Relaxed surfaces of MoSi2Fe3Al6 (P4/nmm)

Miller indices refer to the conventional cell with roughly a = 3.1 Å, c = 32.5 Å. A slab's termination, or an adsorbate's site, needn't be the most stable one. Unless it was free, the lattice is the bulk crystal's, which may come from another functional.

A (001) slab (24 Al, 12 Fe, 4 Mo and 8 Si atoms), relaxed in r2SCAN:
48
Lattice="4.3783 0 0 0 4.3876 0 0 0 45.5917" pbc="T T F"
Al 0 1.097 7.275
Al 2.189 3.291 7.275
Fe 2.189 1.097 8.536
Fe 0 3.291 8.536
Al 0 1.097 9.86
Al 2.189 3.291 9.86
Al 2.189 1.097 11.401
Al 0 3.291 11.401
Fe 0 1.097 12.707
Fe 2.189 3.291 12.707
Al 2.189 1.097 13.982
Al 0 3.291 13.982
Al 0 1.097 15.512
Al 2.189 3.291 15.512
Fe 2.189 1.097 16.807
Fe 0 3.291 16.807
Al 0 1.097 18.078
Al 2.189 3.291 18.078
Si 2.189 1.097 19.482
Si 0 3.291 19.482
Mo 0 1.097 20.809
Mo 2.189 3.291 20.809
Si 2.189 1.097 22.126
Si 0 3.291 22.126
Si 0 1.097 23.466
Si 2.189 3.291 23.466
Mo 2.189 1.097 24.782
Mo 0 3.291 24.782
Si 0 1.097 26.109
Si 2.189 3.291 26.109
Al 2.189 1.097 27.514
Al 0 3.291 27.514
Fe 0 1.097 28.785
Fe 2.189 3.291 28.785
Al 2.189 1.097 30.08
Al 0 3.291 30.08
Al 0 1.097 31.61
Al 2.189 3.291 31.61
Fe 2.189 1.097 32.884
Fe 0 3.291 32.884
Al 0 1.097 34.191
Al 2.189 3.291 34.191
Al 2.189 1.097 35.732
Al 0 3.291 35.732
Fe 0 1.097 37.056
Fe 2.189 3.291 37.056
Al 2.189 1.097 38.317
Al 0 3.291 38.317

A (110) slab (72 Al, 36 Fe, 12 Mo and 24 Si atoms), relaxed in r2SCAN:
144
Lattice="4.3876 0 0 0 32.5388 0 0 0 25.5258" pbc="T T F"
Si 3.291 3.385 7.143
Si 1.097 29.154 7.143
Si 3.291 0.667 7.155
Mo 1.097 1.998 7.189
Mo 3.291 30.541 7.189
Si 1.097 31.872 7.155
Al 1.097 4.738 7.258
Al 1.097 7.325 7.292
Al 3.291 25.214 7.292
Al 3.291 27.801 7.258
Fe 3.291 6.035 7.365
Al 3.291 8.783 7.357
Fe 1.097 10.095 7.401
Al 3.291 11.406 7.368
Al 1.097 12.891 7.371
Fe 3.291 14.208 7.405
Al 1.097 15.526 7.37
Al 3.291 17.013 7.37
Fe 1.097 18.331 7.405
Al 3.291 19.648 7.371
Al 1.097 21.133 7.368
Fe 3.291 22.443 7.401
Al 1.097 23.755 7.357
Fe 1.097 26.504 7.365
Si 1.097 0.676 9.35
Si 3.291 31.863 9.35
Mo 3.291 1.967 9.377
Si 1.097 3.288 9.389
Si 3.291 29.251 9.389
Mo 1.097 30.572 9.377
Al 3.291 4.693 9.451
Fe 1.097 5.958 9.523
Fe 3.291 26.581 9.523
Al 1.097 27.846 9.451
Al 3.291 7.26 9.556
Al 1.097 8.78 9.559
Fe 3.291 10.069 9.569
Al 1.097 11.368 9.57
Al 3.291 12.909 9.573
Fe 1.097 14.205 9.564
Al 3.291 15.5 9.572
Al 1.097 17.038 9.572
Fe 3.291 18.334 9.564
Al 1.097 19.63 9.573
Al 3.291 21.17 9.57
Fe 1.097 22.47 9.569
Al 3.291 23.759 9.559
Al 1.097 25.279 9.556
Si 3.291 0.658 11.625
Mo 1.097 1.958 11.637
Al 1.097 4.661 11.647
Al 3.291 27.877 11.647
Mo 3.291 30.581 11.637
Si 1.097 31.88 11.625
Si 3.291 3.286 11.652
Fe 3.291 5.911 11.684
Al 1.097 7.218 11.692
Al 3.291 8.784 11.699
Fe 1.097 10.059 11.703
Al 3.291 11.359 11.7
Al 1.097 12.918 11.699
Fe 3.291 14.203 11.703
Al 1.097 15.491 11.699
Al 3.291 17.047 11.699
Fe 1.097 18.336 11.703
Al 3.291 19.621 11.699
Al 1.097 21.18 11.7
Fe 3.291 22.48 11.703
Al 1.097 23.755 11.699
Al 3.291 25.321 11.692
Fe 1.097 26.628 11.684
Si 1.097 29.252 11.652
Fe 1.097 5.911 13.841
Al 3.291 7.218 13.833
Al 1.097 8.784 13.826
Fe 3.291 10.059 13.822
Al 1.097 11.358 13.825
Al 3.291 12.917 13.827
Fe 1.097 14.203 13.823
Al 3.291 15.491 13.826
Al 1.097 17.047 13.826
Fe 3.291 18.336 13.823
Al 1.097 19.621 13.827
Al 3.291 21.18 13.825
Fe 1.097 22.48 13.822
Al 3.291 23.755 13.826
Al 1.097 25.321 13.833
Fe 3.291 26.628 13.841
Si 1.097 0.659 13.9
Mo 3.291 1.957 13.888
Si 1.097 3.286 13.873
Al 3.291 4.661 13.878
Al 1.097 27.878 13.878
Si 3.291 29.252 13.873
Mo 1.097 30.581 13.888
Si 3.291 31.88 13.9
Fe 3.291 5.958 16.003
Al 1.097 7.26 15.97
Al 3.291 8.78 15.966
Fe 1.097 10.069 15.956
Al 3.291 11.368 15.955
Al 1.097 12.909 15.952
Fe 3.291 14.204 15.961
Al 1.097 15.5 15.954
Al 3.291 17.039 15.954
Fe 1.097 18.335 15.961
Al 3.291 19.63 15.952
Al 1.097 21.171 15.955
Fe 3.291 22.47 15.956
Al 1.097 23.759 15.966
Al 3.291 25.279 15.97
Fe 1.097 26.581 16.003
Mo 1.097 1.967 16.148
Si 3.291 3.288 16.136
Al 1.097 4.693 16.075
Al 3.291 27.846 16.075
Si 1.097 29.251 16.136
Mo 3.291 30.572 16.148
Si 3.291 0.676 16.175
Si 1.097 31.863 16.175
Fe 3.291 10.095 18.125
Fe 1.097 14.208 18.12
Fe 3.291 18.331 18.12
Fe 1.097 22.443 18.125
Fe 1.097 6.035 18.16
Al 3.291 7.325 18.233
Al 1.097 8.784 18.169
Al 1.097 11.406 18.158
Al 3.291 12.891 18.155
Al 3.291 15.525 18.156
Al 1.097 17.013 18.156
Al 1.097 19.648 18.155
Al 3.291 21.132 18.158
Al 3.291 23.755 18.169
Al 1.097 25.214 18.233
Fe 3.291 26.504 18.16
Mo 3.291 1.998 18.336
Al 3.291 4.738 18.267
Al 1.097 27.801 18.267
Mo 1.097 30.541 18.336
Si 1.097 0.667 18.37
Si 1.097 3.385 18.382
Si 3.291 29.154 18.382
Si 3.291 31.872 18.37

A (112) slab (72 Al, 36 Fe, 12 Mo and 24 Si atoms, net moment 0.2 μB), relaxed in r2SCAN:
144
Lattice="4.3876 0 0 0 32.8321 0 0 0 27.4192" pbc="T T F"
Si 1.097 0.967 6.801
Mo 3.291 1.794 7.413
Si 1.097 3.255 7.489
Al 3.291 16.986 7.476
Fe 1.097 18.289 7.582
Al 3.291 4.458 7.842
Al 3.291 19.563 7.77
Al 1.097 20.977 7.973
Fe 1.097 5.701 8.083
Al 3.291 7.008 8.197
Fe 3.291 22.256 8.185
Al 1.097 23.557 8.303
Al 1.097 8.426 8.416
Al 3.291 24.998 8.442
Fe 3.291 9.702 8.664
Fe 1.097 26.25 8.689
Al 1.097 10.998 8.793
Al 3.291 27.546 8.76
Si 1.097 28.882 8.809
Al 3.291 12.426 8.979
Mo 3.291 30.241 9.061
Si 1.097 31.49 9.138
Si 3.291 0.018 9.209
Fe 1.097 13.727 9.201
Al 1.097 16.52 9.346
Al 3.291 14.989 9.404
Mo 1.097 1.424 9.454
Si 3.291 2.725 9.75
Fe 3.291 17.889 9.758
Al 1.097 19.129 9.935
Al 1.097 4.102 9.973
Fe 3.291 5.338 10.207
Al 3.291 20.682 10.171
Fe 1.097 21.982 10.323
Al 1.097 6.628 10.395
Al 3.291 23.251 10.485
Al 3.291 8.122 10.62
Al 1.097 24.751 10.687
Fe 1.097 9.39 10.795
Fe 3.291 26.045 10.842
Al 1.097 27.299 10.931
Al 3.291 10.678 10.983
Si 3.291 28.684 11.071
Al 1.097 12.193 11.178
Mo 1.097 29.997 11.227
Fe 3.291 13.46 11.34
Al 1.097 14.779 11.445
Si 3.291 31.285 11.354
Si 1.097 32.602 11.502
Mo 3.291 1.054 11.687
Al 3.291 16.291 11.697
Fe 1.097 17.545 11.83
Si 1.097 2.372 11.9
Al 3.291 18.836 12.042
Al 3.291 3.757 12.127
Al 1.097 20.406 12.238
Fe 1.097 4.993 12.318
Fe 3.291 21.692 12.431
Al 3.291 6.285 12.508
Al 1.097 22.954 12.597
Al 1.097 7.834 12.725
Al 3.291 24.506 12.803
Fe 3.291 9.096 12.907
Fe 1.097 25.8 12.979
Al 1.097 10.383 13.075
Al 3.291 27.044 13.123
Al 3.291 11.938 13.303
Si 1.097 28.41 13.3
Fe 1.097 13.219 13.445
Mo 3.291 29.726 13.477
Al 3.291 14.488 13.63
Si 1.097 31.02 13.609
Al 1.097 16.008 13.789
Si 3.291 32.309 13.81
Mo 1.097 0.77 13.942
Fe 3.291 17.278 13.975
Si 3.291 2.087 14.12
Al 1.097 18.558 14.116
Al 1.097 3.452 14.296
Al 3.291 20.114 14.344
Fe 3.291 4.696 14.44
Fe 1.097 21.401 14.513
Al 1.097 5.991 14.616
Al 3.291 22.663 14.694
Al 3.291 7.543 14.822
Al 1.097 24.212 14.912
Fe 1.097 8.804 14.988
Fe 3.291 25.504 15.101
Al 3.291 10.091 15.181
Al 1.097 26.74 15.293
Al 1.097 11.661 15.377
Si 3.291 28.125 15.519
Fe 3.291 12.952 15.589
Al 1.097 14.206 15.722
Mo 1.097 29.443 15.732
Si 3.291 30.726 15.918
Al 3.291 15.718 15.974
Fe 1.097 17.037 16.079
Si 1.097 32.044 16.065
Mo 3.291 0.5 16.192
Al 3.291 18.304 16.241
Si 1.097 1.813 16.348
Al 1.097 19.819 16.436
Al 3.291 3.198 16.488
Fe 1.097 4.452 16.578
Fe 3.291 21.106 16.624
Al 3.291 5.746 16.732
Al 1.097 22.375 16.799
Al 1.097 7.245 16.934
Al 3.291 23.869 17.024
Fe 3.291 8.514 17.096
Al 1.097 9.815 17.248
Fe 1.097 25.159 17.212
Al 3.291 26.395 17.447
Al 3.291 11.367 17.485
Fe 1.097 12.608 17.662
Si 1.097 27.772 17.669
Al 1.097 15.508 18.015
Mo 3.291 29.073 17.965
Al 3.291 13.977 18.073
Fe 3.291 16.77 18.218
Si 1.097 30.478 18.21
Si 3.291 31.839 18.281
Mo 1.097 0.255 18.358
Al 1.097 18.071 18.441
Si 3.291 1.614 18.61
Al 3.291 19.498 18.626
Al 1.097 2.951 18.659
Fe 3.291 4.247 18.73
Fe 1.097 20.794 18.755
Al 1.097 5.499 18.977
Al 3.291 22.071 19.003
Al 3.291 6.94 19.117
Fe 1.097 8.241 19.234
Al 1.097 23.489 19.222
Fe 3.291 24.796 19.336
Al 3.291 9.52 19.446
Al 1.097 10.934 19.649
Al 1.097 26.038 19.577
Fe 3.291 12.208 19.837
Al 1.097 13.511 19.943
Si 3.291 27.242 19.93
Mo 1.097 28.703 20.006
Si 3.291 29.53 20.618
